Relaxed structures: amorphous SiO2/HfO2 with an oxide layer of 75% Th and 25% Li

Each slab has the added oxide between SiO2 below and HfO2 above. Learned potentials melted, quenched and relaxed it. DFT then relaxed only its middle, for up to 12 steps.

A slab (Hf24Li2O109Si24Th6), relaxed in r2SCAN:
165
Lattice="10.5 0 0 0 10.5 0 0 0 29" pbc="T T F"
O 5.676 0.878 5.099
O 5.989 3.707 5.231
O 4.788 8.552 5.315
O 7.83 5.786 5.507
O 5.156 6.067 5.862
Si 5.198 10.013 5.918
Si 5.959 2.256 5.981
Si 6.423 5.077 6.007
O -0.001 6.681 5.954
O 2.629 6.923 5.993
Si 4.192 7.309 6.221
O 2.158 2.069 6.375
O 1.403 4.589 6.371
Si 8.938 6.659 6.361
O 8.448 8.192 6.354
O 8.978 0.225 6.589
O 7.445 2.252 6.604
O 3.774 10.405 6.587
Si 1.363 6.176 6.694
O 10.113 2.678 6.897
O 6.44 9.789 6.939
O 4.737 2.256 7.081
Si 1.163 3.161 7.057
Si 8.029 9.513 7.147
Si 3.377 1.341 7.171
Si 8.837 1.728 7.202
O 6.666 4.734 7.601
O 4.245 7.67 7.819
O 8.926 6.031 7.872
O 1.363 6.406 8.322
O 6.693 7.176 8.442
O 1.645 3.34 8.613
Si 7.486 5.762 8.555
O 2.813 1.052 8.668
O 8.643 1.626 8.809
O 8.263 9.516 8.757
Si 5.213 7.354 9.059
Si 2.311 2.298 9.659
O 5.218 8.835 9.714
Si 8.37 0.296 9.758
Si 1.358 6.842 9.834
O 7.675 5.035 9.97
O 4.694 6.169 9.975
O 0.88 8.238 10.23
O 6.918 0.315 10.543
O 3.444 3.031 10.537
O 1.055 1.931 10.636
O 9.556 0.247 10.901
O 1.931 5.809 10.878
Si 5.737 9.729 10.916
O 4.388 10.47 11.493
Th 3.931 4.929 11.59
Si 0.357 0.916 11.664
O 9.08 6.56 11.942
Li 1.189 8.468 11.972
O 6.335 8.643 11.955
Th 7.975 4.65 12.068
O 1.612 10.404 12.06
O 6.021 5.202 12.345
Si 3.174 10.06 12.486
O 3.069 8.484 12.841
O 10.284 1.54 13.06
O 7.055 2.599 13.209
Si 9.382 7.301 13.335
Li 8.199 1.091 13.544
O 0.407 7.793 13.544
Si 6.712 8.585 13.523
O 8.354 8.569 13.566
O 4.535 3.493 13.727
O 3.486 0.345 13.883
O 3.084 5.564 14.141
O 6.107 9.985 14.087
O 6.022 7.363 14.278
Si 5.941 2.825 14.353
O 2.03 3.062 14.371
O 9.057 6.107 14.415
Si 3.269 4.012 14.682
Si 4.807 0.1 14.855
Th 2.277 7.737 14.893
O 5.378 1.559 15.213
Th 0.422 1.923 15.3
O 8.752 0.985 15.446
O 6.563 3.82 15.466
Th 5.602 5.983 15.926
O 10.342 3.948 15.963
O 4.186 9.656 15.989
O 0.136 9.819 16.019
O 3.837 4.043 16.177
O 7.857 8.984 16.23
Si 9.013 10.082 16.204
Hf 9.633 5.863 16.32
O 0.735 7.168 16.489
O 3.642 7.212 16.564
O 7.682 5.652 16.766
O 2.046 2.065 17.747
Th 7.502 3.457 17.755
O 5.895 7.455 17.836
O 9.519 2.183 17.903
O 5.564 2.252 17.948
Hf 4.183 8.768 17.914
O 9.158 10.11 17.933
O 5.489 4.828 18.013
O 9.178 7.472 18
Hf 0.391 8.712 18.039
O 2.247 9.554 18.003
O 5.83 9.995 18.107
Hf 3.892 3.426 18.209
O 2.171 4.687 18.15
O 9.57 4.822 18.158
Hf 7.465 8.703 18.319
Hf 0.572 3.398 18.506
O 0.707 7.219 19.415
O 3.897 7.225 19.39
Hf 2.233 0.672 19.46
Hf 5.678 0.914 19.52
Hf 5.735 6.118 19.549
Hf 9.247 0.906 19.575
O 7.504 1.948 19.594
Hf 2.296 6.013 19.623
Hf 9.205 6.147 19.617
O 3.817 1.962 19.685
O 7.45 7.27 19.834
O 0.572 1.957 19.925
O 7.504 4.762 19.879
O 0.413 9.909 19.855
O 3.987 9.954 19.911
O 4.015 4.676 20.018
O 7.607 9.941 20.003
O 0.511 4.717 20.115
O 2.251 0.587 21.657
O 5.75 0.59 21.658
O 9.243 0.592 21.658
O 2.252 5.837 21.656
O 5.749 5.84 21.656
O 9.243 5.84 21.657
O 2.255 3.311 21.848
O 2.256 8.561 21.85
O 5.755 3.313 21.854
O 9.255 3.315 21.854
O 5.756 8.564 21.854
O 9.254 8.565 21.854
Hf 0.505 4.427 22.14
Hf 4.005 4.428 22.141
Hf 7.504 4.431 22.143
Hf 0.506 9.677 22.141
Hf 4.006 9.678 22.142
Hf 7.504 9.681 22.145
Hf 2.255 1.841 23.241
Hf 5.755 1.843 23.244
Hf 9.254 1.845 23.243
Hf 2.256 7.091 23.239
Hf 5.755 7.091 23.242
Hf 9.254 7.094 23.242
O 0.502 0.548 23.611
O 4.006 0.548 23.613
O 7.5 0.551 23.618
O 0.502 5.798 23.609
O 4.005 5.797 23.612
O 7.5 5.801 23.616
O 0.508 2.989 23.667
O 4.003 2.99 23.668
O 7.506 2.993 23.669
O 0.507 8.239 23.666
O 4.005 8.239 23.668
O 7.506 8.242 23.67

A slab (Hf24Li2O109Si24Th6), relaxed in r2SCAN:
165
Lattice="10.5 0 0 0 10.5 0 0 0 29" pbc="T T F"
O 1.223 1.496 5.337
O 0.797 4.043 5.33
O 8.543 4.627 5.306
O 10.306 6.548 5.328
O 3.434 2.932 5.621
O 5.775 4.204 5.566
O 0.224 9.252 5.665
Si 10.056 5 5.81
Si 1.808 2.898 5.946
Si 1.114 0.074 6.118
Si 7.151 4.893 6.13
O 6.842 6.506 6.162
O 2.092 7.518 6.158
Si 0.482 7.724 6.21
O 2.669 10.062 6.171
Si 4.738 3.371 6.524
O 4.549 8.046 6.468
Si 3.081 8.616 6.806
Si 5.918 7.465 7.099
O 5.706 2.26 7.294
O 10.038 4.964 7.441
O 0.391 0.531 7.486
O 1.788 3.089 7.583
O 7.397 4.171 7.576
O 6.677 8.809 7.581
O 8.363 1.619 7.671
O 4.088 4.281 7.72
O 0.072 7.45 7.785
Si 7.131 2.637 8.061
Si 9.507 0.617 8.294
O 1.87 5.605 8.445
O 5.611 6.534 8.391
O 2.691 8.867 8.371
O 8.942 9.605 8.398
Si 2.647 4.184 8.456
Si 0.286 5.98 8.466
Si 7.537 9.067 8.926
O 7.018 2.639 9.689
O 7.571 7.652 9.739
O 9.798 1.109 9.833
Si 2.799 9.63 9.784
O 4.207 10.464 9.812
O 2.8 3.562 9.923
O 10.196 5.806 9.926
Si 6.238 6.736 9.853
O 6.795 10.106 9.913
O 1.585 0.101 10.103
O 6.499 5.33 10.562
O 5.104 7.33 10.836
Si 5.481 10.417 10.797
Si 0.225 0.357 10.96
O 2.846 8.55 10.992
Si 6.876 2.457 11.272
O 9.978 9.443 11.317
Si 2.733 3.974 11.487
Si 0 5.598 11.505
O 5.829 1.259 11.587
O 3.923 5.099 11.687
O 1.304 4.676 11.762
Si 5.529 5.086 11.852
Si 4.154 8.172 11.852
O 5.946 3.529 12.088
O 0.31 7.059 12.125
O 5.135 9.472 12.072
O 8.206 2.252 12.153
O 9.171 5.052 12.207
O 0.535 1.044 12.382
O 3.088 2.748 12.446
Si 10.078 8.426 12.573
O 5.983 5.832 13.189
O 8.595 8.135 13.211
O 3.769 7.639 13.282
O 0.56 9.009 13.75
Si 8.494 2.375 13.775
Th 4.642 2.525 14.043
Th 8.256 5.682 14.087
O 9.942 2.927 14.231
O 8.54 0.854 14.419
O 7.32 3.278 14.478
Th 0.635 0.954 14.603
O 5.697 0.815 14.859
O 4.128 4.441 15.047
Th 7.442 9.308 14.953
O 10.025 6.449 15.136
Th 4.589 6.702 15.094
O 6.94 7.131 15.119
O 2.459 2.218 15.249
Hf 0.836 7.841 15.471
Li 4.217 10.311 15.591
O 2.361 6.543 15.719
O 2.201 9.699 15.704
Li 7.184 1.739 15.941
O 9.595 9.252 15.898
O 5.322 8.867 16.045
Th 2.382 4.063 16.647
O 0.29 2.875 17.188
O 4.439 3.018 17.339
O 7.526 0.259 17.429
O 7.605 2.937 17.439
O 4.583 5.692 17.392
O 4.131 0.34 17.54
O 7.679 5.464 17.526
O 0.519 0.315 17.583
O 0.463 5.389 17.56
O 7.577 8.341 17.558
O 0.887 8.192 17.666
Hf 2.333 9.762 17.678
Hf 9.34 4.149 17.87
Hf 5.988 4.184 17.922
Hf 9.336 9.473 17.889
Hf 5.739 9.395 17.963
O 3.683 8.378 18.252
O 2.354 2.837 18.835
Hf 0.624 1.751 18.992
Hf 4.107 1.753 18.996
Hf 0.541 6.673 19.038
Hf 7.652 6.886 19.019
Hf 7.599 1.581 19.054
Hf 4.232 6.702 19.102
O 5.902 7.939 19.344
O 9.404 7.969 19.25
O 5.904 2.798 19.389
O 9.353 2.811 19.352
O 2.334 0.344 19.507
O 5.881 0.282 19.521
O 9.28 0.282 19.508
O 9.354 5.476 19.537
O 2.394 5.881 19.494
O 5.94 5.448 19.554
O 0.615 1.465 21.193
O 4.121 1.462 21.188
O 7.626 1.462 21.188
O 0.624 6.717 21.202
O 4.131 6.716 21.193
O 7.625 6.715 21.197
O 0.622 4.191 21.391
O 4.125 4.188 21.379
O 7.624 4.187 21.388
O 0.62 9.437 21.394
O 4.121 9.436 21.387
O 7.624 9.434 21.389
Hf 2.371 0.054 21.676
Hf 5.873 0.05 21.67
Hf 9.371 0.054 21.677
Hf 2.375 5.307 21.677
Hf 5.875 5.306 21.676
Hf 9.372 5.307 21.683
Hf 0.621 2.719 22.777
Hf 4.123 2.719 22.77
Hf 7.622 2.714 22.774
Hf 0.622 7.97 22.787
Hf 4.124 7.968 22.78
Hf 7.622 7.967 22.784
O 2.371 1.427 23.144
O 5.874 1.423 23.139
O 9.368 1.424 23.15
O 2.376 3.867 23.199
O 5.87 3.864 23.2
O 9.37 3.866 23.207
O 2.381 6.675 23.152
O 5.874 6.672 23.153
O 9.372 6.674 23.159
O 2.372 9.118 23.207
O 5.872 9.116 23.203
O 9.37 9.118 23.211

A slab (Hf24Li2O109Si24Th6), relaxed in r2SCAN:
165
Lattice="10.5 0 0 0 10.5 0 0 0 29" pbc="T T F"
O 4.267 8.167 5.102
O 4.216 2.88 5.231
O 5.078 5.465 5.156
O 3.462 0.288 5.345
O 9.48 2.924 5.542
O 1.594 2.156 5.624
O 6.843 3.628 5.595
O 1.657 8.867 5.741
Si 5.203 6.975 5.781
Si 3.172 1.799 5.901
Si 5.261 3.991 5.856
O 6.788 7.422 5.884
Si 3.259 9.254 5.852
O 10.28 0.239 5.978
O 8.656 5.58 6.065
O 9.494 8.159 6.113
Si 0.085 1.847 6.173
Si 8.335 3.964 6.169
Si 8.275 7.118 6.545
Si 0.212 9.227 6.465
O 4.516 6.729 7.221
O 3.715 9.208 7.423
O 3.427 1.845 7.512
O 4.916 3.97 7.468
O 8.313 3.641 7.75
O 0.013 2.103 7.775
O 0.502 9.185 8.083
O 8.092 7.309 8.166
Si 3.869 7.798 8.221
Si 4.4 2.756 8.441
Si 9.313 2.744 8.643
O 2.362 7.375 8.649
O 5.733 1.923 8.836
Si 0.975 8.036 9.145
O 8.347 1.534 9.181
O 10.36 6.863 9.196
O 4.786 7.671 9.546
O 3.6 3.503 9.636
Si 8.802 7.036 9.6
Si 6.958 1.962 9.895
O 9.777 3.641 9.89
O 8.236 5.741 10.367
O 7.217 3.403 10.619
O 8.632 8.242 10.703
O 1.072 8.609 10.662
O 3.903 1.369 10.905
Si 8.602 4.245 10.866
O 6.609 0.94 11.081
Si 3.359 2.888 11.101
Si 4.799 8.069 11.097
O 3.78 9.31 11.189
O 1.75 2.79 11.505
O 6.273 8.504 11.484
Si 3.8 0.182 11.984
O 0.493 6.352 12.015
Si 0.719 7.944 12.11
Si 7.783 8.54 12.06
O 4.284 6.999 12.217
O 10.314 0.869 12.251
O 4.134 3.576 12.305
O 9.179 4.129 12.355
Si 1.213 1.56 12.461
O 2.4 0.471 12.721
Si 6.597 0.718 12.662
O 7.746 10.027 12.844
O 10.03 8.68 12.919
O 5.074 0.166 13.028
O 2.003 8.109 13.118
O 7.731 7.543 13.331
Th 0.482 4.7 13.443
Si 3.282 7.183 13.495
O 6.844 1.933 13.669
O 1.032 2.3 13.918
O 6.993 5.135 13.898
O 2.829 5.662 13.92
Th 5.371 3.744 14.152
Th 9.867 10.399 14.328
Si 7.879 6.35 14.406
O 9.449 5.972 14.712
O 3.859 8.067 14.756
O 1.815 0.029 15.431
O 7.98 10.4 15.604
O 3.545 3.12 15.725
O 1.064 4.122 15.709
Li 7.071 1.63 15.765
Hf 1.523 2.059 15.941
O 4.824 5.536 15.929
O 7.388 6.934 15.859
Th 6.028 9.178 15.871
O 1.565 6.849 15.995
Hf 2.808 5.167 16.055
O 5.284 0.741 16.192
O 6.277 3.35 16.24
Hf 2.335 8.742 16.155
O 10.303 8.909 16.198
O 10.182 1.417 16.345
Th 9.893 6.845 16.933
O 4.139 8.812 17.208
Hf 4.713 2.277 17.347
Hf 6.228 5.17 17.327
O 2.521 1.734 17.667
O 7.281 8.891 17.682
O 8.289 5.191 17.808
Th 9.095 0.04 17.87
O 2.786 5.012 17.971
O 7.133 1.249 18.167
O 1.948 8.281 18.162
O 5.376 3.914 18.553
O 5.663 6.836 18.776
O 9.492 8.348 18.788
O 0.216 3.697 19.13
Hf 3.996 8.133 19.123
O 4.462 1.263 19.154
O 0.304 6.292 19.341
O 0.552 10.483 19.253
Hf 7.249 8.103 19.541
Hf 2.317 1.127 19.555
Hf 9.034 4.604 19.598
Hf 1.784 4.816 19.614
Hf 0.824 8.398 19.749
O 5.518 9.335 19.729
Hf 6.28 0.752 19.817
O 2.692 3.011 20.23
O 8.072 3.045 20.226
O 8.112 6.4 20.245
O 2.901 6.656 20.181
O 2.853 9.706 20.167
O 7.967 10.003 20.161
Li 5.484 4.671 20.303
O 1.518 1.208 21.816
O 6.768 1.205 21.816
O 1.518 4.706 21.817
O 6.765 4.707 21.817
O 1.518 8.207 21.815
O 6.768 8.203 21.815
O 4.045 1.207 22.017
O 9.298 1.204 22.015
O 4.046 4.71 22.016
O 9.296 4.701 22.017
O 4.047 8.207 22.014
O 9.296 8.204 22.013
Hf 2.935 2.958 22.3
Hf 8.185 2.953 22.301
Hf 2.934 6.459 22.301
Hf 8.185 6.454 22.3
Hf 2.935 9.956 22.3
Hf 8.186 9.955 22.3
Hf 0.274 1.202 23.403
Hf 5.521 1.205 23.403
Hf 0.271 4.702 23.403
Hf 5.52 4.707 23.404
Hf 0.271 8.203 23.402
Hf 5.523 8.205 23.402
O 1.569 2.954 23.773
O 4.375 2.959 23.828
O 6.816 2.954 23.772
O 9.628 2.952 23.828
O 1.569 6.457 23.774
O 4.378 6.459 23.827
O 6.82 6.458 23.775
O 9.629 6.453 23.825
O 1.569 9.954 23.773
O 4.377 9.955 23.827
O 6.818 9.958 23.772
O 9.628 9.953 23.827

A slab (Hf24Li2O109Si24Th6), relaxed in r2SCAN:
165
Lattice="10.5 0 0 0 10.5 0 0 0 29" pbc="T T F"
O 6.141 0.869 5.138
O 5.346 5.989 5.316
O 4.824 8.987 5.258
O 8.602 1.873 5.425
O 6.362 3.542 5.364
O 3.577 0.885 5.758
Si 7.016 2.098 5.764
Si 4.957 0.007 5.866
O 0.947 1.643 5.898
O 10.083 3.88 5.887
O 9.335 6.486 5.949
Si 5.143 7.518 5.926
O 1.465 5.712 5.992
Si 9.977 2.309 6.233
Si 5.979 4.816 6.294
Si 10.425 5.354 6.444
O 6.708 7.78 6.406
Si 2.174 0.802 6.579
O 1.809 9.721 6.55
Si 7.979 6.825 6.824
O 3.753 7.246 6.789
O 7.331 5.355 7.013
Si 2.366 6.455 7.143
O 6.782 2.084 7.377
O 5.356 10.391 7.463
O 5.014 4.557 7.575
O 1.222 7.476 7.688
O 9.706 1.882 7.78
Si 1.21 9.049 7.898
O 10.347 5.186 8.059
O 8.545 7.534 8.144
Si 6.513 0.741 8.234
O 2.41 1.189 8.175
O 10.334 9.829 8.173
O 2.702 5.34 8.27
O 7.905 10.429 8.253
Si 9.359 0.531 8.614
Si 4.13 4.897 8.891
O 2.083 9.339 9.263
O 4.771 6.286 9.535
Si 2.327 0.435 9.616
O 6.023 1.049 9.721
Si 10.22 4.875 9.67
Si 8.588 7.242 9.761
O 5.132 9.049 9.822
O 4.079 3.728 9.963
O 10.215 3.33 10.1
O 8.815 5.589 10.069
O 9.186 0.969 10.151
O 7.071 7.347 10.319
Si 5.479 7.54 10.3
O 3.623 0.597 10.515
O 1.127 1.017 10.476
O 9.69 8.056 10.515
Si 5.134 0.003 10.6
O 0.872 5.508 10.736
Li 0.912 7.684 10.666
Si 10.326 1.885 10.848
Si 3.601 3.628 11.511
O 2.017 3.187 11.553
Li 7.515 4.958 11.832
O 5.02 7.542 11.828
O 5.592 0.051 12.11
Si 1.52 4.699 12.059
O 3.158 5.143 12.155
O 10.038 1.956 12.421
O 4.724 3.034 12.447
O 8.114 3.699 13.061
O 6.446 5.871 13.291
Si 5.682 7.309 13.267
O 0.774 4.71 13.446
Si 8.839 2.316 13.486
O 7.871 1.015 13.691
Th 5.447 1.339 13.913
O 6.432 8.552 14.004
O 4.315 7.116 14.17
O 0.605 9.773 14.355
O 3.493 10.222 14.371
Th 8.864 9.197 14.467
Th 4.327 4.772 14.573
O 3.021 3.031 14.663
O 8.692 7.098 14.808
O 9.52 2.698 14.922
O 6.022 3.313 14.957
Th 7.897 4.981 15.104
Si 2.007 10.014 15.129
Th 1.056 3.503 15.519
Th 4.623 8.687 15.765
O 5.857 0.216 15.963
O 2.521 5.367 16
O 2.411 8.692 16.043
O 1.953 0.863 16.089
O 5.809 5.869 16.135
O 9.908 5.026 16.379
O 8.775 10.057 16.455
O 0.475 2.196 17.734
O 7.606 4.615 17.693
Hf 2.401 6.274 17.744
O 4.181 2.127 17.81
O 4.265 7.43 17.78
O 4.044 10.078 17.813
Hf 9.452 0.666 17.912
Hf 5.783 0.84 17.853
O 7.635 1.762 17.882
O 7.733 7.129 17.929
O 0.562 7.3 17.862
O 0.702 10.12 18.016
Hf 2.375 0.759 18.078
Hf 5.926 5.883 18.146
Hf 9.483 5.904 18.112
O 3.942 4.988 18.408
O 1.193 4.845 18.505
O 6.149 9.695 19.024
Hf 7.667 3.259 19.303
O 9.176 9.74 19.332
Hf 0.507 3.264 19.44
Hf 4.286 3.314 19.424
Hf 7.677 8.426 19.442
Hf 0.655 8.635 19.377
Hf 4.13 8.681 19.393
O 9.341 4.469 19.543
O 6.02 4.433 19.626
O 2.446 9.847 19.689
O 5.868 1.939 19.821
O 9.396 1.939 19.844
O 2.382 2.232 19.754
O 2.454 7.307 19.756
O 5.866 7.244 19.863
O 9.463 7.238 19.902
O 0.656 3.146 21.518
O 4.15 3.148 21.516
O 7.658 3.146 21.515
O 0.655 8.395 21.513
O 4.15 8.398 21.513
O 7.658 8.396 21.51
O 0.659 0.619 21.708
O 4.158 0.623 21.707
O 7.659 0.621 21.709
O 0.66 5.868 21.709
O 4.157 5.872 21.708
O 7.66 5.87 21.703
Hf 2.408 1.74 22
Hf 5.909 1.738 21.999
Hf 9.41 1.737 22
Hf 2.408 6.989 21.999
Hf 5.91 6.987 21.994
Hf 9.41 6.987 21.996
Hf 0.659 4.402 23.102
Hf 4.158 4.405 23.099
Hf 7.66 4.404 23.096
Hf 7.659 9.65 23.096
Hf 0.658 9.651 23.098
Hf 4.157 9.654 23.097
O 2.409 0.304 23.527
O 5.908 0.302 23.526
O 9.409 0.3 23.527
O 2.407 3.112 23.472
O 5.907 3.113 23.467
O 9.409 3.11 23.471
O 2.411 5.555 23.529
O 5.911 5.553 23.523
O 9.407 5.553 23.525
O 2.406 8.362 23.468
O 5.908 8.361 23.462
O 9.408 8.359 23.465

A slab (Hf24Li2O109Si24Th6), relaxed in r2SCAN:
165
Lattice="10.5 0 0 0 10.5 0 0 0 29" pbc="T T F"
O 1.266 4.502 5.255
O 9.204 5.132 5.432
O 0.423 7.21 5.364
O 2.024 1.841 5.581
O 6.231 4.824 5.62
O 1.295 9.807 5.649
O 7.524 7.031 5.689
Si 0.225 5.643 5.82
O 9.134 9.117 5.803
O 6.347 9.361 5.77
O 3.734 3.728 5.964
Si 7.704 5.474 6.027
Si 2.143 3.384 6.084
Si 0.193 8.676 6.089
O 3.873 10.435 6.172
Si 2.305 0.413 6.314
Si 7.675 8.526 6.25
Si 4.957 4.532 6.649
Si 5.14 9.681 6.845
O 4.251 5.845 7.287
O 0.579 5.734 7.414
O 1.551 3.405 7.626
O 7.866 5.01 7.575
O 4.654 8.32 7.585
O 0.396 8.59 7.68
O 2.048 0.667 7.898
O 5.615 3.677 7.866
O 7.579 8.41 7.876
O 5.914 10.472 8.047
O 7.849 2.363 8.315
Si 7.139 3.821 8.395
Si 4.088 7.032 8.374
Si 1.022 4.642 8.538
O 2.556 7.418 8.725
Si 7.001 9.549 8.87
Si 1.189 8.236 9.028
O 8.252 10.488 9.233
Si 2.188 0.579 9.521
O 10.198 4.746 9.503
Si 7.812 1.481 9.681
O 2.184 4.748 9.686
O 4.873 6.574 9.674
O 1.755 9.503 9.892
O 3.668 0.905 10.027
O 7.197 4.231 9.992
O 0.154 7.469 9.976
O 6.361 8.948 10.207
O 1.027 1.419 10.293
O 6.32 1.49 10.272
Si 10.081 6.031 10.509
O 8.96 1.88 10.729
O 8.569 6.25 10.928
Si 4.892 1.372 11.094
Si 10.283 1.159 11.332
Si 2.106 4.915 11.313
Si 4.772 6.508 11.286
Si 7.47 5.075 11.367
O 0.75 5.808 11.653
O 3.404 5.759 11.703
O 6.083 5.785 11.818
Si 5.897 9.124 11.768
O 10.141 10.139 11.842
O 4.568 2.643 11.918
O 4.686 8.008 11.881
O 5.16 0.038 12.034
O 1.936 3.628 12.264
Th 1.506 8.508 12.466
O 10.403 1.995 12.725
O 8.095 4.523 12.728
O 7.145 8.935 12.747
O 2.24 10.332 13.314
Si 0.845 3.095 13.388
Li 3.84 3.166 13.443
O 10.26 8.025 13.613
O 2.772 7.307 13.81
Th 8.833 9.788 13.974
O 0.119 4.322 14.12
O 1.718 2.443 14.58
Th 8.643 5.6 14.704
Li 5.161 0.112 14.866
O 4.923 8.705 14.949
O 3.961 4.253 14.989
Si 3.527 7.907 15.123
Hf 2.055 0.434 15.179
O 0.053 10.397 15.421
O 6.611 6.509 15.51
O 7.082 10.405 15.493
O 8.568 8.146 15.587
O 7.319 3.963 15.702
O 2.375 8.948 15.678
O 3.793 1.114 15.847
Th 1.922 4.671 15.869
O 10.473 6.038 16.035
Hf 5.503 4.875 16.072
O 3.631 6.622 16.133
Hf 6.582 8.496 16.281
Th 0.247 8.201 16.637
Th 7.358 1.938 17.187
O 5.3 3.159 17.324
O 1.86 2.965 17.533
O 5.001 8.399 17.61
O 9.419 3.19 17.661
O 1.944 0.413 17.75
O 5.562 0.626 17.901
O 9.131 0.551 17.872
Hf 3.811 1.64 17.862
O 2.227 5.476 17.892
O 5.365 5.636 17.932
O 1.992 8.088 18.154
O 7.298 8.863 18.232
Hf 0.299 1.691 18.262
Hf 3.712 6.948 18.341
O 9.891 8.207 18.587
O 7.243 2.999 19.16
Hf 5.548 9.585 19.261
Hf 8.873 9.673 19.346
O 3.784 3.061 19.382
Hf 2.012 4.203 19.422
Hf 5.583 4.222 19.362
Hf 2.191 9.579 19.421
Hf 9.062 4.255 19.461
O 3.764 0.375 19.684
O 0.323 0.139 19.82
O 0.358 2.871 19.802
O 0.211 5.4 19.822
O 3.871 8.36 19.816
O 7.383 5.404 19.862
O 3.754 5.549 19.919
O 7.196 0.174 19.973
O 2.035 4.321 21.515
O 5.538 4.312 21.518
O 9.034 4.316 21.515
O 2.03 9.567 21.515
O 5.536 9.563 21.52
O 9.026 9.566 21.518
O 2.035 1.591 21.717
O 5.535 1.588 21.724
O 9.033 1.591 21.719
O 2.033 6.843 21.701
O 5.532 6.837 21.709
O 9.03 6.84 21.705
Hf 0.282 0.477 22.005
Hf 3.783 0.477 22.011
Hf 7.284 0.474 22.012
Hf 0.281 5.726 21.993
Hf 3.781 5.724 21.999
Hf 7.282 5.721 21.999
Hf 2.035 3.062 23.101
Hf 5.537 3.059 23.105
Hf 9.037 3.062 23.103
Hf 2.031 8.307 23.094
Hf 5.533 8.304 23.099
Hf 9.031 8.305 23.097
O 0.286 1.911 23.532
O 3.784 1.91 23.538
O 7.286 1.909 23.54
O 3.782 4.35 23.471
O 7.287 4.349 23.474
O 0.284 4.351 23.466
O 0.283 7.155 23.521
O 3.779 7.155 23.525
O 7.282 7.153 23.526
O 0.278 9.596 23.47
O 3.778 9.595 23.473
O 7.28 9.593 23.479

A slab (Hf24Li2O109Si24Th6), relaxed in r2SCAN:
165
Lattice="10.5 0 0 0 10.5 0 0 0 29" pbc="T T F"
O 4.432 2.27 5.044
O 1.666 3.479 5.161
O 6.175 0.134 5.329
O 9.395 3.806 5.388
O 7.003 2.709 5.462
O 8.606 9.774 5.713
Si 5.783 1.675 5.771
Si 3.135 2.977 5.777
O 7.207 5.324 6.004
O 6.801 7.912 5.986
O 0.163 8.031 6.036
Si 0.353 3.848 6.112
Si 7.929 3.869 6.115
Si 7.053 9.508 6.155
O 0.58 0.2 6.269
O 3.737 4.37 6.342
O 2.503 6.864 6.489
Si 10.016 9.482 6.452
O 0.433 5.36 6.729
O 2.725 1.775 6.782
Si 6.63 6.561 6.891
Si 0.928 6.899 6.942
Si 3.577 5.791 7.088
O 5.041 6.431 7.179
Si 1.262 1.297 7.272
O 0.365 2.667 7.259
O 5.627 1.62 7.405
O 8.175 3.65 7.701
O 6.676 9.743 7.728
O 9.646 9.429 8.021
O 7.392 6.573 8.335
Si 6.426 0.661 8.463
O 2.892 5.455 8.519
O 0.65 7.372 8.497
Li 8.869 5.221 8.562
O 1.536 0.612 8.701
O 7.923 1.244 8.726
Si 8.843 2.545 8.984
Si 10.218 8.532 9.243
O 5.521 0.51 9.733
O 10.055 1.719 9.697
O 8.941 3.865 9.936
Si 7.535 7.079 9.932
O 8.948 7.838 9.938
Si 0.725 0.664 10.114
Si 2.761 5.848 10.12
O 3.701 7.168 10.084
O 0.341 9.579 10.304
O 6.244 7.861 10.373
O 1.251 6.284 10.668
O 7.766 5.809 10.891
O 3.285 4.699 11.092
Si 5.109 0.135 11.246
Si 4.788 7.693 11.155
O 1.476 1.226 11.409
Si 8.678 4.563 11.412
O 4.359 9.23 11.361
O 4.051 1.236 11.728
O 6.485 0.11 12.076
O 10.044 5.009 12.142
O 7.802 3.532 12.241
Si 0.587 6.331 12.18
O 4.843 6.774 12.439
Si 2.661 1.027 12.557
O 10.213 7.553 12.737
O 1.849 6.274 13.212
Th 3.774 4.899 13.308
O 2.462 10.122 13.272
O 2.807 2.293 13.607
Si 6.538 0.354 13.689
Si 7.298 3.326 13.801
O 6.405 1.966 13.886
O 6.12 4.422 14.052
O 7.993 10.308 14.145
O 5.257 10.235 14.426
Th 1.9 8.443 14.605
O 8.64 3.089 14.676
Th 8.794 8.076 14.663
O 0.028 9.563 14.748
O 1.681 4.048 15.031
O 8.282 5.901 14.981
O 4.149 5.946 15.101
Si 2.155 2.495 15.159
O 0.981 1.429 15.259
Li 5.364 2.195 15.612
Th 10.091 4.8 15.743
O 0.256 7.077 15.738
O 6.61 8.028 15.72
Th 9.4 0.832 15.809
Th 6.097 5.718 16.079
O 3.572 8.65 16.17
O 3.351 2.347 16.271
Hf 5.536 9.579 16.343
O 6.838 0.723 16.471
O 6.394 3.52 16.721
O 10.099 2.929 16.913
O 9.114 8.944 16.857
O 9.152 5.942 17.773
O 1.542 8.991 17.84
O 4.655 6.047 17.921
Hf 10.362 7.752 17.902
O 4.914 0.755 18.041
O 1.602 6.443 18.034
Hf 6.746 2.1 18.104
Hf 3.319 7.79 18.092
O 5.171 8.673 18.14
O 8.71 0.949 18.158
O 1.443 1.344 18.352
Hf 3.395 2.177 18.404
Hf 10.105 2.377 18.807
O 5.188 3.157 19.049
O 8.182 3.351 18.994
O 2.822 3.949 19.135
O 10.161 9.063 19.505
Hf 4.879 5.049 19.62
Hf 8.657 5.194 19.614
Hf 1.503 10.203 19.589
Hf 1.534 5.354 19.711
O 3.237 9.043 19.727
Hf 5.147 10.012 19.715
O 0.001 4.017 19.782
Hf 8.455 10.131 19.775
O 6.912 8.998 19.92
O 6.755 5.819 19.991
O 6.762 1.045 20.063
O 3.292 1.053 20.138
O 10.262 6.492 20.133
O 3.314 6.354 20.18
O 10.265 0.979 20.268
O 1.535 5.131 21.814
O 5.034 5.134 21.812
O 8.543 5.132 21.813
O 1.536 10.381 21.813
O 5.037 10.385 21.812
O 8.543 10.381 21.813
O 1.535 2.409 22.009
O 5.032 2.412 22.006
O 8.533 2.409 22.011
O 1.532 7.659 22.012
O 5.032 7.661 22.009
O 8.529 7.658 22.011
Hf 3.283 1.298 22.296
Hf 6.782 1.299 22.297
Hf 10.284 1.296 22.296
Hf 3.281 6.548 22.298
Hf 6.78 6.548 22.299
Hf 10.281 6.546 22.299
Hf 1.535 3.883 23.398
Hf 5.033 3.883 23.396
Hf 8.536 3.883 23.397
Hf 1.533 9.133 23.398
Hf 5.032 9.134 23.398
Hf 8.533 9.132 23.398
O 3.285 2.737 23.822
O 6.781 2.738 23.822
O 10.284 2.737 23.82
O 3.283 5.179 23.771
O 6.784 5.177 23.768
O 10.285 5.177 23.773
O 3.283 7.988 23.823
O 6.779 7.987 23.826
O 10.28 7.986 23.823
O 3.282 10.428 23.769
O 6.784 10.428 23.767
O 10.285 10.426 23.771
